Relaxed structures: amorphous Fe65Al20B15

A learned potential made each cell by melting and quenching, and DFT then relaxed it at 0 K.

A cell of the glass, with its volume free (Al19B15Fe63), relaxed in r2SCAN:
97
Lattice="10.2975 0 0 0 10.2975 0 0 0 10.2975" pbc="T T T"
Fe 4.807 0.03 0.299
Fe 1.232 3.88 0.273
Fe 3.358 7.857 0.279
Fe 7.425 9.851 0.319
B 6.52 1.475 0.428
Fe 2.764 1.991 0.475
Al 5.944 7.611 0.527
Al 2.08 9.964 0.607
Al 0.764 7.482 0.829
Fe 8.561 7.572 0.777
Fe 9.281 3.339 1.082
Fe 4.949 2.673 1.301
Fe 4.798 5.424 1.341
Fe 7.388 5.383 1.338
Fe 9.955 9.667 1.326
Fe 2.318 5.696 1.601
Fe 8.527 1.147 1.734
B 4.099 7.131 2.088
B 0.851 3.851 2.222
Fe 9.868 5.577 2.214
Fe 6.097 0.701 2.347
Fe 0.806 1.665 2.335
Al 3.538 0.832 2.423
Al 7.145 3.012 2.425
Fe 4.892 8.988 2.448
Fe 3.013 3.536 2.532
Al 7.709 9.074 2.72
Al 2.395 8.425 2.752
B 8.262 6.708 2.885
Fe 6.079 6.812 2.967
B 1.15 6.479 3.181
Fe 10.015 8.112 3.231
Fe 5.345 4.324 3.297
B 9.581 0.175 3.36
Fe 9.514 3.391 3.447
Fe 3.378 5.917 3.684
Fe 4.96 2.074 3.999
Fe 7.704 4.92 4.012
Fe 7.665 1.11 4.12
Fe 1.293 4.532 4.112
Al 2.285 1.882 4.389
Fe 1.053 9.884 4.49
Fe 6.191 9.44 4.632
Fe 9.731 6.185 4.651
Fe 7.557 7.451 4.74
Al 4.365 7.921 4.663
Fe 3.805 10.267 4.728
Fe 1.739 7.375 4.887
Fe 10.065 1.632 4.967
B 8.299 2.867 4.996
Al 3.702 3.957 5.17
Al 5.555 5.69 5.225
Fe 8.801 9.558 5.24
Fe 6.504 3.395 5.732
Al 5.863 1.047 6.034
B 2.658 8.882 5.96
Fe 9.477 4.11 6.079
Al 1.393 3.151 6.334
Fe 7.608 5.521 6.47
Fe 3.481 6.658 6.492
Fe 0.516 8.631 6.523
B 10.074 0.263 6.562
Fe 1.947 0.507 6.612
Fe 8.133 1.527 6.693
Fe 3.794 2.016 6.733
B 6.947 9.44 6.699
Al 0.992 6.112 6.759
Fe 5.986 7.38 6.796
Fe 4.582 9.358 6.891
Al 8.531 7.676 6.963
Al 3.113 4.553 7.736
Fe 10.159 1.889 7.782
B 6.565 2.56 7.822
Fe 5.629 4.572 7.794
B 9.281 5.667 7.783
Fe 2.517 8.253 8.035
Fe 8.664 9.854 8.093
Fe 8.252 3.815 8.165
Fe 0.553 4.36 8.266
Fe 6.136 0.495 8.45
Fe 2.077 2.362 8.571
Fe 3.278 0.254 8.743
Fe 6.67 8.562 8.685
Al 0.744 9.923 8.669
Fe 4.559 6.7 8.761
Fe 10.143 7.506 8.764
Fe 7.402 6.234 8.909
B 4.516 8.843 8.994
Al 4.645 2.323 9.096
Fe 1.936 6.157 9.317
Fe 8.159 1.678 9.413
B 9.823 3.091 9.435
B 5.743 5.379 9.833
Fe 6.664 3.579 10.011
Al 9.513 5.416 10.042
Fe 3.669 4.321 10.089
Fe 0.299 1.374 10.296

A cell of the glass, with its volume free (Al21B15Fe67), relaxed in r2SCAN:
103
Lattice="10.5671 0 0 0 10.5671 0 0 0 10.5671" pbc="T T T"
B 1.91 3.999 0.285
Fe 7.038 5.17 0.345
Fe 0.704 5.615 0.286
Fe 1.578 8.031 0.333
Fe 10.442 3.38 0.393
Fe 9.426 7.504 0.443
Fe 3.785 3.582 0.85
Fe 5.902 9.655 0.754
Fe 8.657 9.824 0.806
B 5.084 5.101 0.956
Fe 3.156 6.16 0.997
B 0.04 9.336 1.053
Al 4.156 1.131 1.186
Fe 5.66 7.073 1.249
Al 9.895 1.278 1.547
B 7.68 6.703 1.501
B 7.415 8.368 1.479
Fe 9.182 5.323 1.587
Fe 1.771 10.437 1.642
Al 6.923 1.256 1.848
Fe 1.982 2.301 1.856
Al 3.681 8.612 1.934
Fe 6.06 3.607 2.01
Fe 8.383 3.284 2.384
Al 0.645 6.765 2.4
Fe 2.337 4.629 2.583
Fe 0.146 3.573 2.878
Fe 4.712 5.576 2.927
Fe 10.275 9.583 3.022
Fe 7.722 9.88 3.007
Fe 8.74 7.614 3.142
Fe 5.033 10.453 3.142
B 3.025 0.929 3.243
Fe 4.29 2.635 3.257
Fe 7.155 5.569 3.303
Al 6.21 7.996 3.612
Al 0.793 1.172 3.698
Fe 8.852 1.257 3.793
Fe 2.907 7.019 3.759
Fe 2.204 9.612 3.872
Fe 9.543 5.447 4.025
B 5.67 4.036 4.055
Fe 2.28 2.916 4.38
Fe 6.308 1.953 4.488
Fe 1.269 5.318 4.614
Al 0.342 7.78 4.74
Al 8.121 3.623 4.807
Fe 3.634 4.784 4.875
Fe 4.322 8.633 5.004
Fe 6.466 10.212 5.1
Fe 4.017 0.615 5.174
Fe 10.477 3.094 5.26
Fe 8.692 9.039 5.347
Fe 5.263 6.537 5.439
Al 7.869 6.536 5.566
Fe 0.116 10.437 5.559
Fe 6.183 4.408 5.938
Fe 8.407 1.349 6.011
Fe 1.924 1.436 6.127
Al 4.264 2.779 6.278
Al 2.435 6.773 6.324
Al 2.547 9.506 6.377
B 6.902 2.657 6.58
Al 10.324 5.62 6.602
B 4.821 9.723 6.641
Fe 1.929 4.085 6.662
Fe 6.559 8.408 6.821
B 7.637 10.212 6.821
Fe 0.273 8.513 7.068
Fe 5.931 0.853 7.159
Fe 8.493 3.925 7.346
Fe 4.264 5.142 7.254
Fe 10.443 2.174 7.455
Fe 9.469 10.363 7.585
Fe 4.395 7.643 7.659
Al 6.649 5.928 7.875
Fe 8.648 7.593 7.919
B 1.955 2.402 7.956
Al 1.265 0.22 8.207
Fe 3.723 1.136 8.199
Fe 7.924 1.741 8.331
Fe 5.811 3.289 8.344
Fe 2.195 8.426 8.533
Fe 0.73 4.054 8.794
Fe 5.074 9.684 8.776
Fe 3.253 3.676 8.869
Al 0.256 6.955 8.894
B 9.402 3.09 9.037
Al 2.603 6.035 9.02
Al 7.585 9.781 9.049
Al 9.033 5.255 9.533
Fe 4.923 5.557 9.593
Fe 10.429 9.283 9.575
Fe 9.956 1.181 9.676
Fe 5.971 1.161 9.846
B 4.407 2.388 9.855
Fe 6.936 7.545 9.864
Fe 1.969 1.933 10.071
Fe 4.168 7.833 10.085
Al 3.003 10.055 10.108
B 7.996 0.905 10.399
B 5.672 3.566 10.448
Fe 7.879 2.939 10.557

A cell of the glass, with its volume free (Al19B15Fe63), relaxed in r2SCAN:
97
Lattice="10.3245 0 0 0 10.3245 0 0 0 10.3245" pbc="T T T"
B 0.883 1.672 0.031
Al 10.029 5.189 0.204
Fe 8.283 8.189 0.152
Fe 7.222 1.806 0.325
Fe 9.355 2.818 0.485
Fe 4.824 1.416 0.631
Al 6.428 9.826 0.573
Al 5.531 3.86 0.766
Fe 5.538 7.428 0.769
B 4.19 5.828 0.903
B 3.445 2.907 0.977
Fe 1.436 3.414 1.044
Fe 7.579 5.658 0.99
Fe 2.485 1.072 1.464
Fe 1.734 6.004 1.677
Fe 2.343 9.017 1.844
Fe 9.498 6.865 1.981
Al 0.024 9.178 2.034
B 8.305 2.178 2.098
Fe 8.313 0.012 2.249
Fe 0.109 1.515 2.225
Fe 3.498 4.486 2.227
Fe 9.511 4.092 2.448
Fe 3.735 7.288 2.359
Fe 4.653 9.848 2.372
Fe 6.339 1.272 2.561
Al 7.174 8.007 2.604
Fe 5.628 5.804 2.676
Fe 7.02 3.758 2.775
Fe 4.127 2.206 2.892
Al 1.6 3.307 3.458
B 4.934 4.079 3.61
Fe 8.078 5.781 3.604
B 3.31 8.981 3.719
Fe 2.209 0.467 3.899
Al 0.316 5.946 4.016
Fe 8.326 1.997 4.088
Fe 1.419 8.255 4.085
Fe 5.067 8.105 4.193
Fe 9.208 8.084 4.207
Al 9.956 0.151 4.328
Al 3.547 5.783 4.334
Fe 7.147 9.991 4.396
Al 6.032 2.549 4.732
B 7.758 4.016 4.692
Al 4.674 0.408 4.818
Fe 9.797 3.692 4.843
Fe 3.518 3.187 5.029
Fe 7.031 7.407 5.164
Fe 5.937 5.012 5.267
Fe 1.152 2.05 5.642
Fe 1.591 4.667 5.702
Fe 3.422 8.85 5.822
Fe 8.626 5.622 5.938
B 4.966 6.983 5.94
Fe 9.213 1.579 6.245
Fe 10.282 7.369 6.231
Al 2.247 6.909 6.322
Fe 8.463 9.407 6.3
Fe 0.817 9.727 6.338
Fe 6.76 1.054 6.596
Fe 5.824 8.999 6.614
Fe 7.48 3.47 6.658
Fe 3.997 5.128 6.784
Fe 4.811 2.545 6.914
B 8.37 7.451 6.884
Al 2.99 0.703 7.002
Al 9.95 4.1 7.236
Fe 6.539 6.361 7.351
Al 2.409 3.357 7.503
B 5.834 4.379 7.575
B 9.43 0.252 7.726
Fe 4.102 7.212 7.841
B 4.093 9.225 7.904
Fe 0.834 1.156 8.188
Fe 2.004 8.683 8.21
B 7.644 8.074 8.314
Fe 1.292 5.846 8.397
Fe 9.741 8.731 8.363
Fe 5.156 0.543 8.534
Al 8.58 2.2 8.541
B 4.361 3.864 8.486
Fe 9.06 6.445 8.608
Fe 7.484 10.202 8.576
Fe 6.096 2.702 8.867
Fe 7.661 4.541 9.01
Fe 5.759 8.389 8.979
Fe 0.698 3.417 9.196
Fe 5.248 5.61 9.332
Fe 3.002 1.971 9.458
B 7.048 6.732 9.5
Fe 3.032 4.613 9.904
Fe 3.078 7.17 10.053
Fe 1.373 10.01 10.102
Al 9.324 0.247 10.24
Al 3.794 9.574 10.197
Al 0.619 7.633 10.251

A cell of the glass, with its volume free (Al21B15Fe67), relaxed in r2SCAN:
103
Lattice="10.5604 0 0 0 10.5604 0 0 0 10.5604" pbc="T T T"
Fe 8.924 1.288 0.063
Fe 2.151 6.295 0.138
B 2.288 10.173 0.199
Fe 7.173 9.735 0.322
Fe 1.965 1.676 0.356
Al 9.449 9.056 0.628
Fe 6.536 1.451 0.703
B 8.737 5.434 0.748
Fe 5.445 8.152 0.661
Fe 5.799 3.92 0.96
Fe 8.106 3.514 1.202
Fe 3.117 8.442 1.318
Fe 6.797 6.017 1.55
Al 4.187 2.132 1.62
Al 0.017 2.648 1.62
B 9.107 6.884 1.622
Fe 0.601 10.488 1.623
Fe 2.296 4.006 1.828
Fe 0.141 5.255 1.757
Al 4.141 5.858 1.784
Fe 0.585 7.862 1.965
Fe 2.946 0.059 2.209
Al 5.479 10.169 2.182
Fe 7.572 8.329 2.341
Al 8.265 0.449 2.359
B 6.829 4.071 2.829
Fe 6.451 2.019 3.075
Fe 8.565 5.318 3.104
Fe 5.351 7.721 3.158
Fe 2.28 2.203 3.343
Fe 2.573 7.3 3.321
Fe 8.741 2.857 3.395
Fe 4.539 3.668 3.667
Al 9.522 9.196 3.803
Fe 1.409 9.637 3.809
Fe 0.202 3.996 3.862
Fe 4.38 1.083 3.995
Al 0.09 1.228 3.97
Fe 2.29 5.012 3.997
B 4.151 5.724 3.956
Fe 6.147 5.669 3.957
Fe 10.504 6.693 3.975
Fe 6.715 9.812 4.274
Al 3.921 9.314 4.45
Al 7.803 7.321 4.723
Fe 8.219 0.951 4.968
B 6.176 1.321 4.993
Al 7.021 3.576 5.041
Fe 4.086 7.063 5.342
Fe 1.821 7.992 5.534
Fe 2.451 0.488 5.63
Fe 9.131 5.313 5.623
Al 1.811 3.131 5.68
Al 9.576 2.768 5.907
Fe 10.333 10.286 5.891
Al 4.419 2.38 6.037
Fe 3.952 4.82 6.002
Fe 5.924 8.261 6.024
Fe 1.137 5.592 6.267
Fe 6.443 5.644 6.333
Al 10.037 7.696 6.3
Fe 5.339 0.056 6.449
Al 7.957 9.691 6.681
Fe 6.942 1.928 6.923
B 2.888 6.746 6.925
Fe 3.647 8.902 7.013
Fe 0.829 1.372 7.345
Fe 8.069 4.045 7.466
Fe 1.304 9.456 7.514
Fe 7.659 7.247 7.633
Fe 4.841 6.68 7.664
Fe 0.322 3.733 7.78
B 10.01 10.363 7.851
Fe 2.761 2.843 8.029
Fe 9.557 5.903 8.008
Al 5.36 4.108 8.094
Fe 9.085 1.664 8.202
Fe 1.308 7.253 8.158
Fe 4.895 1.686 8.368
Fe 2.871 5.26 8.424
B 4.584 10.189 8.377
Fe 2.711 0.332 8.727
Fe 9.75 8.445 8.666
Fe 5.813 8.585 8.692
B 0.818 5.481 8.796
Al 6.761 0.376 8.855
B 7.792 8.955 8.987
B 8.875 10.315 9.182
B 0.214 2.231 9.411
Fe 7.146 2.777 9.37
Al 3.455 8.232 9.391
Fe 7.432 5.134 9.594
Fe 0.399 0.209 9.676
B 3.573 1.961 9.81
Fe 9.471 3.905 9.82
Al 5.16 6.052 9.984
B 5.19 2.533 10.148
Al 1.344 3.957 10.152
Fe 10.238 6.6 10.289
Fe 7.782 7.367 10.33
Fe 1.159 8.547 10.254
Fe 3.697 3.986 10.368
Fe 4.454 0.036 10.495
